Relaxed structures: R-3m MoB2(10-14) on I41/amd YSi2(001)

4 cells of MoB2(10-14) on 6 of YSi2(001), with [20-2-1] along [010]; the film is strained by +1.5% and −1.5% in the plane and +0.1% along its normal. The learned potential PET-MAD placed the film on the substrate, for up to three pairs of terminations. DFT then relaxed up to 6 Å on each side of the interface, with the rest of the substrate held and the rest of the film rigid, and the same atoms of each slab alone.

The interface (80 B, 40 Mo, 48 Si and 24 Y atoms), relaxed in r2SCAN+rVV10:
192
Lattice="7.9054 0 0 0 11.8582 0 0 0 38.4" pbc="T T F"
Si 1.979 3.947 6.84
Si 5.932 3.947 6.84
Si 1.979 7.899 6.84
Si 5.932 7.899 6.84
Si 1.979 11.852 6.84
Si 5.932 11.852 6.84
Y 0.004 1.974 7.936
Y 3.957 1.974 7.936
Y 0.004 5.926 7.936
Y 3.957 5.926 7.936
Y 0.004 9.879 7.936
Y 3.957 9.879 7.936
Si 1.98 3.949 9.127
Si 5.932 3.949 9.127
Si 1.98 7.902 9.127
Si 5.932 7.902 9.127
Si 1.98 11.854 9.127
Si 5.932 11.854 9.127
Si 1.98 1.973 10.376
Si 5.933 1.973 10.376
Si 1.98 5.926 10.376
Si 5.933 5.926 10.376
Si 1.98 9.879 10.376
Si 5.933 9.879 10.376
Y 0 3.952 11.568
Y 3.953 3.952 11.568
Y 0 7.904 11.568
Y 3.953 7.904 11.568
Y 0 11.857 11.568
Y 3.953 11.857 11.568
Si 1.976 1.976 12.685
Si 5.929 1.976 12.685
Si 1.976 5.929 12.685
Si 5.929 5.929 12.685
Si 1.976 9.882 12.685
Si 5.929 9.882 12.685
Si 0 1.976 13.937
Si 3.953 1.976 13.937
Si 0 5.929 13.937
Si 3.953 5.929 13.937
Si 0 9.882 13.937
Si 3.953 9.882 13.937
Y 1.95 3.987 15.109
Y 5.926 3.96 15.107
Y 5.943 7.905 15.094
Y 1.95 11.824 15.108
Y 5.926 11.851 15.107
Y 1.918 7.905 15.196
Si 0.107 1.976 16.278
Si 3.843 1.976 16.264
Si 3.915 5.904 16.274
Si 3.915 9.906 16.274
Si 7.893 5.935 16.417
Si 7.893 9.874 16.416
Si 3.794 0.012 17.509
Si 3.794 3.939 17.509
Si 3.899 7.905 17.492
Si 0.068 0.04 17.771
Si 0.068 3.911 17.773
Si 0.006 7.904 17.827
Y 5.914 1.975 18.297
Y 5.833 5.976 18.592
Y 5.833 9.833 18.591
Y 1.96 5.912 18.742
Y 1.96 9.896 18.741
Y 1.92 1.974 19.563
Si 4.257 0.251 19.755
Si 4.255 3.697 19.755
Si 3.581 7.904 19.828
Si 7.822 4.716 20.419
Si 0.012 7.902 20.406
Si 7.822 11.088 20.419
B 3.348 6.45 21.432
B 3.347 9.356 21.432
B 3.225 0.466 21.459
B 3.225 3.481 21.459
B 6.908 0.535 21.646
Mo 5.115 1.973 21.556
B 6.909 3.412 21.645
Mo 5.203 4.967 21.623
B 6.925 6.412 21.599
Mo 5.259 7.902 21.59
B 6.925 9.393 21.599
Mo 5.203 10.838 21.623
B 2.887 1.974 22.223
B 2.96 4.971 22.245
B 2.96 10.835 22.245
B 2.991 7.903 22.302
Mo 1.147 6.431 22.413
Mo 1.147 9.374 22.414
Mo 1.102 0.468 22.475
B 7.177 1.973 22.498
Mo 1.102 3.479 22.476
B 7.191 4.945 22.607
B 7.225 7.902 22.601
B 7.191 10.86 22.607
Mo 4.033 0.494 23.811
B 5.848 1.973 23.79
Mo 4.033 3.453 23.811
B 5.849 4.93 23.836
Mo 4.049 6.427 23.818
B 5.865 7.902 23.839
Mo 4.049 9.378 23.818
B 5.849 10.875 23.836
B 2.204 1.974 23.864
B 2.205 4.944 23.863
B 2.21 7.903 23.884
B 2.205 10.861 23.862
B 1.851 0.49 24.687
B 1.851 3.457 24.687
B 1.839 6.42 24.68
B 1.839 9.386 24.68
B 6.019 0.499 24.838
Mo 7.876 1.974 24.751
B 6.018 3.447 24.838
Mo 7.871 4.942 24.765
Mo 7.875 7.903 24.765
Mo 7.871 10.864 24.765
B 6.027 6.42 24.856
B 6.027 9.384 24.857
B 4.68 0.492 26.089
B 4.68 3.451 26.089
B 4.683 6.419 26.097
B 4.683 9.382 26.097
B 1.001 0.493 26.23
Mo 2.864 1.974 26.155
B 1.001 3.457 26.23
Mo 2.865 4.94 26.155
B 0.999 6.422 26.234
Mo 2.862 7.903 26.155
B 1 9.386 26.234
Mo 2.865 10.865 26.155
B 0.638 1.976 27.036
B 0.638 4.941 27.036
B 0.638 7.905 27.036
B 0.638 10.87 27.036
Mo 6.684 0.489 27.088
Mo 6.684 3.454 27.088
Mo 6.684 6.418 27.088
Mo 6.684 9.383 27.088
B 4.853 1.969 27.161
B 4.853 4.933 27.161
B 4.853 7.898 27.161
B 4.853 10.862 27.161
B 3.467 1.976 28.418
B 3.467 4.941 28.418
B 3.467 7.905 28.418
B 3.467 10.87 28.418
Mo 1.641 0.496 28.493
Mo 1.641 3.461 28.493
Mo 1.641 6.425 28.493
Mo 1.641 9.39 28.493
B 7.684 1.975 28.577
B 7.684 4.939 28.577
B 7.684 7.904 28.577
B 7.684 10.868 28.577
B 7.316 0.493 29.386
Mo 5.488 1.976 29.408
B 7.316 3.458 29.386
Mo 5.488 4.94 29.408
B 7.316 6.422 29.386
Mo 5.488 7.904 29.408
B 7.316 9.387 29.386
Mo 5.488 10.869 29.408
B 3.675 0.494 29.464
B 3.675 3.459 29.464
B 3.675 6.423 29.464
B 3.675 9.388 29.464
Mo 0.462 1.978 30.754
Mo 0.462 4.943 30.754
Mo 0.462 7.907 30.754
Mo 0.462 10.872 30.754
B 2.235 0.494 30.876
B 2.235 3.459 30.876
B 2.235 6.423 30.876
B 2.235 9.388 30.876
B 6.642 0.496 31.123
B 6.642 3.46 31.123
B 6.642 6.425 31.123
B 6.642 9.389 31.123
B 2.681 1.975 31.523
B 2.681 4.94 31.523
B 2.681 7.904 31.523
B 2.681 10.869 31.523
Mo 4.397 0.494 31.589
Mo 4.397 3.459 31.589
Mo 4.397 6.423 31.589
Mo 4.397 9.388 31.589
B 6.126 1.977 31.699
B 6.126 4.942 31.699
B 6.126 7.906 31.699
B 6.126 10.871 31.699

The strained slab of R-3m MoB2(10-14) alone (80 B and 40 Mo atoms), relaxed in r2SCAN+rVV10:
120
Lattice="7.9054 0 0 0 11.8582 0 0 0 24" pbc="T T F"
B 3.411 0.491 6.903
B 3.411 3.455 6.903
B 3.411 6.42 6.903
B 3.411 9.385 6.903
Mo 5.158 1.973 7.031
Mo 5.158 4.938 7.031
Mo 5.158 7.902 7.031
Mo 5.158 10.867 7.031
B 6.87 0.491 7.05
B 6.87 3.455 7.05
B 6.87 6.42 7.05
B 6.87 9.385 7.05
B 2.878 1.973 7.442
B 2.878 4.938 7.442
B 2.878 7.902 7.441
B 2.878 10.867 7.441
B 7.271 1.973 7.77
B 7.271 4.938 7.77
B 7.271 7.902 7.77
B 7.271 10.867 7.77
Mo 1.174 0.491 7.88
Mo 1.174 3.456 7.88
Mo 1.174 6.42 7.88
Mo 1.174 9.385 7.879
B 5.845 1.973 9.146
B 5.845 4.937 9.146
B 5.845 7.902 9.146
B 5.845 10.866 9.146
Mo 4.017 0.491 9.228
B 2.212 1.973 9.236
Mo 4.017 3.455 9.228
B 2.212 4.938 9.236
Mo 4.017 6.42 9.228
B 2.212 7.902 9.236
Mo 4.017 9.384 9.228
B 2.212 10.867 9.236
B 1.804 0.491 10.035
B 1.804 3.456 10.035
B 1.804 6.42 10.035
B 1.804 9.385 10.035
B 6.02 0.49 10.205
Mo 7.851 1.974 10.154
B 6.02 3.455 10.205
Mo 7.851 4.938 10.154
B 6.02 6.419 10.205
Mo 7.851 7.903 10.154
B 6.02 9.384 10.205
Mo 7.851 10.867 10.154
B 4.662 0.488 11.46
Mo 2.829 1.973 11.532
B 4.662 3.453 11.46
Mo 2.829 4.938 11.532
B 4.662 6.418 11.46
Mo 2.829 7.902 11.532
B 4.662 9.382 11.46
Mo 2.829 10.867 11.532
B 0.987 0.493 11.602
B 0.987 3.457 11.602
B 0.987 6.422 11.602
B 0.987 9.386 11.602
B 0.609 1.976 12.403
B 0.609 4.941 12.403
B 0.609 7.905 12.403
B 0.609 10.87 12.403
Mo 6.655 0.489 12.455
B 4.824 1.968 12.528
Mo 6.655 3.454 12.455
B 4.824 4.933 12.528
Mo 6.655 6.418 12.455
B 4.824 7.897 12.528
Mo 6.655 9.383 12.455
B 4.824 10.862 12.528
B 3.438 1.976 13.785
B 3.438 4.94 13.785
B 3.438 7.905 13.785
B 3.438 10.869 13.785
Mo 1.612 0.496 13.86
B 7.655 1.974 13.944
Mo 1.612 3.46 13.86
B 7.655 4.939 13.944
Mo 1.612 6.425 13.86
B 7.655 7.904 13.944
Mo 1.612 9.389 13.86
B 7.655 10.868 13.944
B 3.646 0.494 14.831
B 7.287 0.493 14.753
Mo 5.459 1.975 14.775
B 3.646 3.458 14.831
B 7.287 3.457 14.753
Mo 5.459 4.94 14.775
B 3.646 6.423 14.831
B 7.287 6.422 14.753
Mo 5.459 7.904 14.775
B 3.646 9.387 14.831
B 7.287 9.386 14.753
Mo 5.459 10.869 14.775
Mo 0.433 1.978 16.121
Mo 0.433 4.942 16.121
Mo 0.433 7.907 16.121
Mo 0.433 10.871 16.121
B 2.206 0.494 16.243
B 2.206 3.458 16.243
B 2.206 6.423 16.243
B 2.206 9.387 16.243
B 6.613 0.495 16.49
B 6.613 3.46 16.49
B 6.613 6.424 16.49
B 6.613 9.389 16.49
B 2.652 1.975 16.89
B 2.652 4.939 16.89
B 2.652 7.904 16.89
B 2.652 10.869 16.89
Mo 4.368 0.494 16.956
Mo 4.368 3.458 16.956
Mo 4.368 6.423 16.956
Mo 4.368 9.387 16.956
B 6.097 1.977 17.066
B 6.097 4.941 17.066
B 6.097 7.906 17.066
B 6.097 10.87 17.066
